Relaxed structures from a DFT study of an adlayer of MeCp on Si-terminated HfSi(210) (axes b < c < a)

They can include metastable forms and reference structures, such as a clean host or a free molecule. Learned potentials proposed many of the starting structures, and made any amorphous part.

A slab (C24H28Hf24Si24), relaxed in rev-vdW-DF2 with the first 20 atoms held:
100
Lattice="11.48 0 0 -4.7718 9.3161 0 0 0 25" pbc="T T F"
Si 0.788 1.233 6
Si 4.815 4.577 6
Si -1.598 5.891 6
Si 2.429 9.235 6
Hf 9.566 1.217 6.156
Hf 3.223 2.393 6.156
Hf 7.18 5.875 6.156
Hf 0.837 7.051 6.156
Hf 6.514 2.595 6.669
Hf 0.172 3.771 6.669
Hf 4.129 7.253 6.669
Hf -2.214 8.428 6.669
Si 4.923 0.411 6.825
Si 8.95 3.754 6.825
Si 2.537 5.069 6.825
Si 6.564 8.412 6.825
Si 2.329 3.303 8.543
Si 7.395 4.618 8.543
Si -0.057 7.961 8.543
Si 5.009 9.276 8.543
Hf -1.642 5.791 8.732
Hf 2.327 9.242 8.749
Hf 0.737 1.148 8.76
Hf 4.713 4.585 8.751
Hf 4.036 1.36 9.189
Hf 9.211 2.484 9.189
Hf 1.656 6.028 9.198
Hf 6.819 7.141 9.2
Si -2.31 8.455 9.381
Si 6.507 2.483 9.47
Si 0.076 3.828 9.463
Si 4.123 7.143 9.478
Hf 2.294 3.366 11.171
Hf 7.407 4.557 11.187
Si -2.524 6.787 11.235
Hf -0.107 8.036 11.163
Hf 5.032 9.217 11.171
Si -0.131 2.149 11.326
Si 5.021 3.306 11.283
Si 2.636 7.975 11.312
Hf 1.565 0.108 11.816
Si 3.967 1.258 11.924
Si 9.019 2.461 11.863
Si 1.614 5.893 11.918
Si 6.668 7.186 11.927
Hf -0.877 4.819 12.17
Hf 4.365 5.772 12.331
Hf 6.717 1.113 12.351
H 0.848 1.249 13.658
H 6.186 3.773 13.841
H 3.539 3.244 13.907
H 7.991 5.087 13.885
H 2.693 7.833 13.898
C -2.414 5.059 14.046
C 1.246 0.327 14.145
C 5.409 4.474 14.129
H -1.89 7.239 14.076
H 0.103 8.61 14.136
C 4.009 4.193 14.155
C -1.573 6.201 14.16
C 2.345 8.821 14.175
C 0.991 9.222 14.287
H 9.508 2.89 14.44
C -1.624 3.912 14.35
C -0.279 5.746 14.517
H 6.034 8.543 14.498
C 7.937 0.592 14.571
H 9.023 0.575 14.649
H 1.569 3.216 14.583
C 5.761 1.251 14.747
C -0.306 4.328 14.661
C 3.366 5.334 14.7
C 5.604 5.771 14.664
H 0.566 6.396 14.725
H 3.273 1.043 14.774
H 6.558 6.264 14.832
H 2.311 5.418 14.926
C -4.447 8.783 14.852
C 2.425 0.403 14.977
C 7.099 1.654 15.003
H 4.898 1.844 15.028
C 4.351 6.278 15.089
C 0.731 3.428 15.258
H 0.288 2.46 15.529
H 7.428 3.766 15.582
C 7.469 2.744 15.972
H 4.758 8.21 16.044
C -3.809 8.29 15.978
C -2.495 8.867 16.06
H 1.151 3.872 16.174
C 4.142 7.312 16.154
H 3.09 7.611 16.242
H 8.479 2.579 16.372
H 7.267 7.568 16.69
H 6.765 2.702 16.818
H -1.085 7.523 16.999
H -0.614 9.236 17.05
H 4.431 6.847 17.114
C -1.473 8.552 17.108
H -1.898 8.625 18.122

A slab (C24H28Hf24Si24), relaxed in rev-vdW-DF2 with the first 20 atoms held:
100
Lattice="11.48 0 0 -4.7718 9.3161 0 0 0 25" pbc="T T F"
Si 0.788 1.233 6
Si 4.815 4.577 6
Si -1.598 5.891 6
Si 2.429 9.235 6
Hf 9.566 1.217 6.156
Hf 3.223 2.393 6.156
Hf 7.18 5.875 6.156
Hf 0.837 7.051 6.156
Hf 6.514 2.595 6.669
Hf 0.172 3.771 6.669
Hf 4.129 7.253 6.669
Hf -2.214 8.428 6.669
Si 4.923 0.411 6.825
Si 8.95 3.754 6.825
Si 2.537 5.069 6.825
Si 6.564 8.412 6.825
Si 2.329 3.303 8.543
Si 7.395 4.618 8.543
Si -0.057 7.961 8.543
Si 5.009 9.276 8.543
Hf -1.642 5.791 8.731
Hf 2.327 9.242 8.749
Hf 0.737 1.148 8.76
Hf 4.713 4.584 8.751
Hf 4.036 1.36 9.189
Hf 9.211 2.483 9.188
Hf 1.656 6.028 9.198
Hf 6.819 7.141 9.2
Si -2.31 8.454 9.381
Si 6.507 2.482 9.47
Si 0.077 3.827 9.463
Si 4.124 7.143 9.477
Hf 2.295 3.365 11.171
Hf 7.408 4.556 11.187
Si -2.523 6.786 11.234
Hf -0.106 8.035 11.163
Hf 5.033 9.216 11.171
Si -0.129 2.148 11.328
Si 5.022 3.305 11.283
Si 2.637 7.973 11.311
Hf 1.566 0.107 11.817
Si 3.969 1.257 11.925
Si 9.021 2.461 11.863
Si 1.614 5.893 11.918
Si 6.668 7.184 11.927
Hf -0.877 4.817 12.169
Hf 6.72 1.113 12.347
Hf 4.365 5.769 12.333
H 0.849 1.239 13.666
H 6.182 3.766 13.842
H 3.535 3.239 13.908
H 7.988 5.089 13.879
H 2.727 7.843 13.895
C -2.417 5.059 14.042
C 1.251 0.316 14.147
C 5.405 4.467 14.13
H -1.891 7.238 14.071
H 0.129 8.592 14.131
C 4.005 4.187 14.155
C -1.575 6.2 14.156
C 2.367 8.827 14.171
C -1.629 3.912 14.349
C 1.009 9.214 14.283
H 9.501 2.891 14.443
C -0.282 5.744 14.515
H 6.042 8.528 14.505
C 7.949 0.605 14.57
H 1.564 3.213 14.581
H 9.034 0.597 14.65
C 5.765 1.241 14.746
C -0.31 4.326 14.659
C 3.363 5.329 14.7
C 5.601 5.763 14.665
H 0.564 6.394 14.724
H 3.281 1.03 14.768
H 6.556 6.255 14.834
H 2.308 5.414 14.926
C -4.437 8.766 14.855
C 2.434 0.389 14.974
C 7.099 1.658 15.004
H 4.897 1.826 15.027
C 4.348 6.272 15.09
C 0.726 3.424 15.255
H 0.281 2.456 15.524
H 7.445 3.771 15.571
C 7.456 2.753 15.972
H 4.753 8.207 16.039
C -3.793 8.269 15.976
C -2.478 8.847 16.053
H 1.145 3.865 16.173
C 4.14 7.308 16.154
H 3.087 7.603 16.243
H 8.45 2.577 16.403
H 7.289 7.542 16.685
H 6.727 2.733 16.796
H -1.081 7.492 16.995
H -0.58 9.198 17.015
H 4.433 6.846 17.113
C -1.45 8.53 17.093
H -1.861 8.624 18.111

A slab (C24H28Hf24Si24), relaxed in rev-vdW-DF2 with the first 20 atoms held:
100
Lattice="11.48 0 0 -4.7718 9.3161 0 0 0 25" pbc="T T F"
Si 0.788 1.233 6
Si 4.815 4.577 6
Si -1.598 5.891 6
Si 2.429 9.235 6
Hf 9.566 1.217 6.156
Hf 3.223 2.393 6.156
Hf 7.18 5.875 6.156
Hf 0.837 7.051 6.156
Hf 6.514 2.595 6.669
Hf 0.172 3.771 6.669
Hf 4.129 7.253 6.669
Hf -2.214 8.428 6.669
Si 4.923 0.411 6.825
Si 8.95 3.754 6.825
Si 2.537 5.069 6.825
Si 6.564 8.412 6.825
Si 2.329 3.303 8.543
Si 7.395 4.618 8.543
Si -0.057 7.961 8.543
Si 5.009 9.276 8.543
Hf -1.643 5.791 8.731
Hf 2.327 9.242 8.75
Hf 0.736 1.148 8.76
Hf 4.713 4.584 8.751
Hf 4.036 1.36 9.189
Hf 9.211 2.484 9.188
Hf 1.656 6.028 9.198
Hf 6.818 7.141 9.199
Si -2.311 8.455 9.381
Si 6.507 2.482 9.47
Si 0.076 3.827 9.463
Si 4.123 7.142 9.478
Hf 2.294 3.366 11.171
Hf 7.407 4.556 11.187
Si -2.525 6.787 11.233
Hf -0.109 8.036 11.163
Hf 5.032 9.215 11.171
Si -0.132 2.148 11.326
Si 5.02 3.306 11.284
Si 2.635 7.973 11.312
Hf 1.563 0.108 11.818
Si 3.965 1.259 11.924
Si 9.016 2.455 11.861
Si 1.61 5.893 11.918
Si 6.667 7.183 11.927
Hf -0.881 4.816 12.167
Hf 4.362 5.771 12.332
Hf 6.713 1.111 12.351
H 0.838 1.246 13.662
H 6.167 3.762 13.845
H 3.518 3.248 13.908
H 7.978 5.066 13.874
H 2.679 7.825 13.897
C -2.427 5.045 14.036
C 1.24 0.324 14.147
C 5.394 4.467 14.132
H -1.915 7.228 14.073
H 0.092 8.61 14.133
C 3.993 4.195 14.155
C -1.593 6.192 14.157
C 2.334 8.814 14.174
C -1.631 3.902 14.342
C 0.981 9.22 14.285
H 9.506 2.878 14.43
C -0.298 5.744 14.519
H 6.032 8.533 14.496
C 7.93 0.583 14.57
H 9.015 0.562 14.648
H 1.56 3.218 14.586
C 5.755 1.249 14.745
C -0.317 4.326 14.659
C 3.355 5.34 14.698
C 5.596 5.763 14.667
H 0.543 6.399 14.73
H 3.265 1.045 14.778
H 6.553 6.249 14.836
H 2.3 5.431 14.922
C -4.45 8.774 14.851
C 2.419 0.4 14.978
C 7.094 1.647 15.002
H 4.894 1.845 15.025
C 4.345 6.278 15.09
C 0.724 3.432 15.261
H 0.283 2.465 15.54
H 7.405 3.759 15.59
C 7.47 2.735 15.971
H 4.763 8.207 16.047
C -3.81 8.279 15.975
C -2.497 8.86 16.058
H 1.144 3.884 16.173
C 4.141 7.312 16.156
H 3.091 7.617 16.243
H 8.489 2.583 16.351
H 7.27 7.552 16.684
H 6.784 2.676 16.831
H -1.108 7.508 17.015
H -0.604 9.213 17.029
H 4.427 6.845 17.115
C -1.475 8.546 17.106
H -1.892 8.647 18.121

A slab (C24H28Hf24Si24), relaxed in rev-vdW-DF2 with the first 20 atoms held:
100
Lattice="11.48 0 0 -4.7718 9.3161 0 0 0 25" pbc="T T F"
Si 0.788 1.233 6
Si 4.815 4.577 6
Si -1.598 5.891 6
Si 2.429 9.235 6
Hf 9.566 1.217 6.156
Hf 3.223 2.393 6.156
Hf 7.18 5.875 6.156
Hf 0.837 7.051 6.156
Hf 6.514 2.595 6.669
Hf 0.172 3.771 6.669
Hf 4.129 7.253 6.669
Hf -2.214 8.428 6.669
Si 4.923 0.411 6.825
Si 8.95 3.754 6.825
Si 2.537 5.069 6.825
Si 6.564 8.412 6.825
Si 2.329 3.303 8.543
Si 7.395 4.618 8.543
Si -0.057 7.961 8.543
Si 5.009 9.276 8.543
Hf -1.642 5.792 8.732
Hf 2.327 9.242 8.748
Hf 0.736 1.147 8.761
Hf 4.714 4.585 8.75
Hf 4.037 1.361 9.186
Hf 9.213 2.483 9.184
Hf 1.655 6.029 9.196
Hf 6.816 7.142 9.204
Si -2.311 8.457 9.384
Si 6.509 2.483 9.469
Si 0.078 3.827 9.463
Si 4.122 7.141 9.476
Hf 2.299 3.363 11.173
Hf 7.414 4.557 11.188
Si -2.526 6.792 11.226
Hf -0.108 8.034 11.163
Hf 5.033 9.212 11.171
Si -0.127 2.146 11.33
Si 5.028 3.305 11.28
Si 2.635 7.971 11.307
Hf 1.566 0.105 11.833
Si 3.973 1.258 11.919
Si 9.019 2.45 11.851
Si 1.606 5.893 11.914
Si 6.665 7.186 11.937
Hf -0.883 4.816 12.154
Hf 4.36 5.767 12.327
Hf 6.719 1.108 12.351
H 0.686 1.117 13.71
H 7.953 5.056 13.83
H 3.441 3.26 13.877
H 6.104 3.705 13.854
H 2.723 7.831 13.877
C -2.451 5.039 14
H -1.946 7.223 14.047
C 3.936 4.192 14.136
C 5.344 4.426 14.135
C -1.623 6.189 14.134
H 0.126 8.588 14.139
C 1.264 0.287 14.18
C 2.368 8.814 14.161
C -1.656 3.899 14.318
C 1.012 9.203 14.287
H 9.483 2.875 14.406
C -0.333 5.745 14.516
C 7.956 0.588 14.56
H 9.043 0.574 14.629
H 3.185 1.345 14.623
H 1.508 3.192 14.57
C -0.348 4.327 14.654
C 3.321 5.351 14.676
C 5.572 5.712 14.677
H 0.5 6.404 14.746
H 6.292 8.232 14.714
C 5.774 1.226 14.761
C 2.486 0.566 14.898
H 2.265 5.469 14.884
H 6.543 6.162 14.858
C 7.111 1.641 15.005
C -4.209 8.619 14.975
H 4.906 1.802 15.06
C 4.33 6.263 15.083
C 0.69 3.435 15.258
H 0.242 2.48 15.566
H 7.412 3.757 15.574
C 7.475 2.738 15.969
C -3.405 8.242 16.044
H 4.769 8.192 16.032
C -2.205 9.031 15.983
C 4.132 7.307 16.14
H 1.136 3.899 16.151
H 3.087 7.63 16.211
H 8.49 2.592 16.36
H -1.372 8.957 16.684
H 6.779 2.688 16.821
H -3.102 6.235 16.795
H 4.395 6.842 17.107
C -3.643 7.163 17.058
H 6.774 6.908 17.155
H -3.28 7.47 18.051
